Relaxed surfaces of Y3SnSe2 (C2/m)

Miller indices refer to the conventional cell with roughly a = 7.3 Å, b = 12.6 Å, c = 7.3 Å, beta = 109.5°. A slab's termination, or an adsorbate's site, needn't be the most stable one. Unless it was free, the lattice is the bulk crystal's, which may come from another functional.

A (131) slab with N added as an adsorbate (1 N, 12 Se, 6 Sn and 18 Y atoms), relaxed in RPBE with the first 24 atoms held:
37
Lattice="9.4903 0 0 3.7704 11.403 0 0 0 21.3358" pbc="T T F"
Sn 0.973 2.85 6.044
Sn 6.63 10.475 6.045
Se 4.76 4.784 6.323
Se 8.578 6.675 6.385
Se 12.253 8.535 6.425
Se 6.651 0.917 6.456
Y 7.621 3.815 6.51
Y 5.707 7.617 6.507
Y 3.843 1.923 6.581
Y 11.365 5.679 6.623
Y 9.437 9.512 6.629
Y 13.242 11.394 6.599
Y 0.966 2.848 9.341
Y 6.611 10.469 9.341
Se 0 0 9.418
Se 3.791 1.892 9.407
Sn 7.59 3.798 9.42
Y 4.711 4.737 9.4
Se 1.885 5.702 9.418
Y 8.55 6.666 9.436
Sn 5.671 7.605 9.415
Se 9.47 9.511 9.429
Y 6.65 0.934 9.494
Y 12.295 8.555 9.495
Y 0.11 0.211 12.206
Y 3.843 1.83 12.203
Y 9.22 9.452 12.222
Y 7.609 3.766 12.328
Se 4.799 4.512 12.319
Se 1.079 2.959 12.41
Y 2.082 5.927 12.421
Se 6.544 10.502 12.412
Se 8.48 6.609 12.525
Y 5.398 7.526 12.484
Sn 6.653 0.876 12.737
Sn 12.117 8.957 12.916
N 3.543 7.069 13.43

A (131) slab with N added as an adsorbate (1 N, 12 Se, 6 Sn and 18 Y atoms), relaxed in RPBE with the first 24 atoms held:
37
Lattice="9.4903 0 0 3.7704 11.403 0 0 0 21.3358" pbc="T T F"
Sn 0.973 2.85 6.044
Sn 6.63 10.475 6.045
Se 4.76 4.784 6.323
Se 8.578 6.675 6.385
Se 12.253 8.535 6.425
Se 6.651 0.917 6.456
Y 7.621 3.815 6.51
Y 5.707 7.617 6.507
Y 3.843 1.923 6.581
Y 11.365 5.679 6.623
Y 9.437 9.512 6.629
Y 13.242 11.394 6.599
Y 0.966 2.848 9.341
Y 6.611 10.469 9.341
Se 0 0 9.418
Se 3.791 1.892 9.407
Sn 7.59 3.798 9.42
Y 4.711 4.737 9.4
Se 1.885 5.702 9.418
Y 8.55 6.666 9.436
Sn 5.671 7.605 9.415
Se 9.47 9.511 9.429
Y 6.65 0.934 9.494
Y 12.295 8.555 9.495
Y 3.764 1.878 12.201
Y 11.352 5.676 12.205
Y 7.61 3.859 12.327
Y 5.732 7.629 12.324
Y 9.519 9.548 12.301
Y 13.187 11.352 12.292
Se 1.009 2.871 12.417
Se 4.685 4.737 12.436
Se 6.615 10.491 12.359
Se 8.511 6.642 12.53
Sn 6.566 1.101 12.941
Sn 2.881 8.396 12.966
N 11.354 10.449 13.002

A (131) slab (12 Se, 6 Sn and 18 Y atoms), relaxed in RPBE with the first 24 atoms held:
36
Lattice="9.4903 0 0 3.7704 11.403 0 0 0 21.3358" pbc="T T F"
Sn 0.973 2.85 6.044
Sn 6.63 10.475 6.045
Se 4.76 4.784 6.323
Se 8.578 6.675 6.385
Se 12.253 8.535 6.425
Se 6.651 0.917 6.456
Y 7.621 3.815 6.51
Y 5.707 7.617 6.507
Y 3.843 1.923 6.581
Y 11.365 5.679 6.623
Y 9.437 9.512 6.629
Y 13.242 11.394 6.599
Y 0.966 2.848 9.341
Y 6.611 10.469 9.341
Se 0 0 9.418
Se 3.791 1.892 9.407
Sn 7.59 3.798 9.42
Y 4.711 4.737 9.4
Se 1.885 5.702 9.418
Y 8.55 6.666 9.436
Sn 5.671 7.605 9.415
Se 9.47 9.511 9.429
Y 6.65 0.934 9.494
Y 12.295 8.555 9.495
Y 3.83 1.872 12.206
Y 1.901 5.701 12.214
Y 3.793 11.392 12.239
Y 7.562 3.766 12.328
Y 5.653 7.571 12.327
Y 9.432 9.466 12.254
Se 1.014 2.849 12.411
Se 6.619 10.465 12.378
Se 4.689 4.711 12.455
Se 8.51 6.601 12.511
Sn 6.636 0.914 12.793
Sn 12.295 8.532 12.782

A (10-1) slab with N added as an adsorbate (1 N, 12 Se, 6 Sn and 18 Y atoms), relaxed in RPBE with the first 24 atoms held:
37
Lattice="8.4883 0 0 0 12.7533 0 0 0 21.3337" pbc="T T F"
Sn 2.125 2.119 6.055
Sn 2.125 10.634 6.055
Se 6.417 6.377 6.307
Se 6.395 2.138 6.45
Se 2.087 6.377 6.372
Se 6.395 10.615 6.45
Y 4.24 4.248 6.505
Y 4.24 8.506 6.505
Y 4.286 0 6.605
Y 8.47 0 6.587
Y 0.035 4.224 6.62
Y 0.035 8.53 6.62
Y 2.145 2.111 9.348
Y 2.145 10.643 9.348
Se 0.022 0 9.417
Se 4.266 0 9.417
Se 0.022 4.241 9.417
Sn 4.266 4.26 9.417
Y 2.101 6.377 9.423
Y 6.431 6.377 9.41
Se 0.022 8.512 9.417
Sn 4.266 8.493 9.417
Y 6.387 2.111 9.486
Y 6.387 10.643 9.486
Y 0.161 0.069 12.218
Y 4.11 0.082 12.207
Y 0.036 4.191 12.209
Y 4.262 4.246 12.323
Se 6.451 6.14 12.315
Se 2.138 2.183 12.414
Y 8.215 8.584 12.43
Se 2.12 10.645 12.396
Se 2.088 6.377 12.499
Y 4.492 8.581 12.485
Sn 6.392 2.096 12.72
Sn 6.378 11.026 12.942
N 6.381 8.934 13.425

A (10-1) slab with N added as an adsorbate (1 N, 12 Se, 6 Sn and 18 Y atoms), relaxed in RPBE with the first 24 atoms held:
37
Lattice="8.4883 0 0 0 12.7533 0 0 0 21.3337" pbc="T T F"
Sn 2.125 2.119 6.055
Sn 2.125 10.634 6.055
Se 6.417 6.377 6.307
Se 6.395 2.138 6.45
Se 2.087 6.377 6.372
Se 6.395 10.615 6.45
Y 4.24 4.248 6.505
Y 4.24 8.506 6.505
Y 4.286 0 6.605
Y 8.47 0 6.587
Y 0.035 4.224 6.62
Y 0.035 8.53 6.62
Y 2.145 2.111 9.348
Y 2.145 10.643 9.348
Se 0.022 0 9.417
Se 4.266 0 9.417
Se 0.022 4.241 9.417
Sn 4.266 4.26 9.417
Y 2.101 6.377 9.423
Y 6.431 6.377 9.41
Se 0.022 8.512 9.417
Sn 4.266 8.493 9.417
Y 6.387 2.111 9.486
Y 6.387 10.643 9.486
Y 0.072 4.248 12.207
Y 0.072 8.506 12.207
Y 4.376 0 12.289
Y 8.422 0 12.3
Y 4.206 4.268 12.326
Y 4.206 8.485 12.326
Se 2.13 2.123 12.372
Se 2.13 10.63 12.373
Se 6.437 6.377 12.452
Se 2.111 6.377 12.553
Sn 6.401 2.294 12.91
Sn 6.401 10.459 12.912
N 6.398 -0.001 13.087

A (10-1) slab (12 Se, 6 Sn and 18 Y atoms), relaxed in RPBE with the first 24 atoms held:
36
Lattice="8.4883 0 0 0 12.7533 0 0 0 21.3337" pbc="T T F"
Sn 2.125 2.119 6.055
Sn 2.125 10.634 6.055
Se 6.417 6.377 6.307
Se 6.395 2.138 6.45
Se 2.087 6.377 6.372
Se 6.395 10.615 6.45
Y 4.24 4.248 6.505
Y 4.24 8.506 6.505
Y 4.286 0 6.605
Y 8.47 0 6.587
Y 0.035 4.224 6.62
Y 0.035 8.53 6.62
Y 2.145 2.111 9.348
Y 2.145 10.643 9.348
Se 0.022 0 9.417
Se 4.266 0 9.417
Se 0.022 4.241 9.417
Sn 4.266 4.26 9.417
Y 2.101 6.377 9.423
Y 6.431 6.377 9.41
Se 0.022 8.512 9.417
Sn 4.266 8.493 9.417
Y 6.387 2.111 9.486
Y 6.387 10.643 9.486
Y 0.012 4.201 12.217
Y 0.007 8.516 12.218
Y 0.061 12.734 12.243
Y 4.248 12.738 12.23
Y 4.295 4.232 12.328
Y 4.287 8.49 12.328
Se 2.137 2.125 12.383
Se 2.137 10.593 12.383
Se 2.115 6.362 12.517
Se 6.45 6.362 12.458
Sn 6.407 2.104 12.765
Sn 6.405 10.619 12.769

A (131) slab (16 Se, 8 Sn and 24 Y atoms), relaxed in r2SCAN:
48
Lattice="9.3899 0 0 3.7325 11.2824 0 0 0 24.2386" pbc="T T F"
Sn 6.561 10.357 7.336
Sn 0.96 2.832 7.351
Se 6.574 0.911 7.637
Se 4.698 4.73 7.626
Se 12.126 8.433 7.613
Se 8.491 6.602 7.665
Y 7.53 3.776 7.787
Y 5.645 7.53 7.781
Y 13.112 11.281 7.831
Y 3.789 1.9 7.863
Y 1.859 5.612 7.91
Y 9.331 9.408 7.862
Y 6.569 0.923 10.59
Y 0.949 2.809 10.561
Y 12.17 8.464 10.592
Y 6.545 10.369 10.56
Se 13.119 11.279 10.647
Se 3.74 1.876 10.704
Sn 7.504 3.756 10.678
Y 4.657 4.686 10.66
Se 1.866 5.636 10.719
Y 8.462 6.586 10.657
Sn 5.616 7.527 10.673
Se 9.373 9.405 10.651
Se 0.937 2.82 13.535
Se 6.544 10.342 13.52
Y 0.02 0.01 13.578
Sn 6.564 0.94 13.56
Y 7.498 3.773 13.648
Se 4.681 4.699 13.592
Se 8.427 6.573 13.588
Y 5.629 7.514 13.646
Sn 12.183 8.451 13.566
Y 9.338 9.392 13.582
Y 3.728 1.887 13.677
Y 1.865 5.609 13.678
Y 6.55 10.366 16.328
Y 10.279 2.796 16.375
Y 4.687 4.697 16.408
Y 8.469 6.57 16.376
Y 6.538 0.92 16.452
Y 12.154 8.449 16.457
Se 7.493 3.785 16.602
Se 5.674 7.546 16.626
Se 9.309 9.377 16.573
Se 13.101 11.249 16.612
Sn 3.717 1.864 16.888
Sn 11.239 5.621 16.902

A (10-1) slab (16 Se, 8 Sn and 24 Y atoms), relaxed in r2SCAN:
48
Lattice="8.3966 0 0 0 12.6197 0 0 0 24.2372" pbc="T T F"
Sn 2.1 2.116 7.341
Sn 2.1 10.504 7.341
Se 6.326 2.122 7.635
Se 6.359 6.31 7.6
Se 6.326 10.498 7.635
Se 2.06 6.31 7.67
Y 4.221 0 7.826
Y 8.393 0 7.812
Y 4.2 4.211 7.786
Y 4.2 8.408 7.786
Y 0.038 4.187 7.91
Y 0.038 8.432 7.91
Se 0.024 0 10.635
Se 4.216 0 10.64
Y 2.113 2.091 10.562
Y 6.329 2.085 10.588
Y 2.113 10.529 10.562
Y 6.329 10.535 10.588
Se 0.026 4.205 10.717
Sn 4.224 4.204 10.678
Y 2.098 6.31 10.661
Y 6.352 6.31 10.671
Se 0.026 8.415 10.717
Sn 4.224 8.416 10.678
Se 2.125 2.105 13.521
Se 2.125 10.515 13.521
Y 0.052 0 13.576
Y 4.195 0 13.566
Sn 6.323 2.106 13.559
Y 4.218 4.225 13.65
Se 2.126 6.31 13.602
Se 6.331 6.31 13.597
Y 4.218 8.395 13.65
Sn 6.323 10.514 13.559
Y 0.038 4.219 13.675
Y 0.038 8.401 13.675
Y 2.112 2.122 16.327
Y 2.112 10.497 16.327
Y 2.154 6.31 16.425
Y 6.326 6.31 16.411
Y 6.347 2.099 16.451
Y 6.347 10.521 16.451
Se 0.09 0 16.567
Se 4.188 0 16.637
Se 4.221 4.188 16.603
Se 4.221 8.432 16.603
Sn 0.05 4.194 16.897
Sn 0.05 8.425 16.897
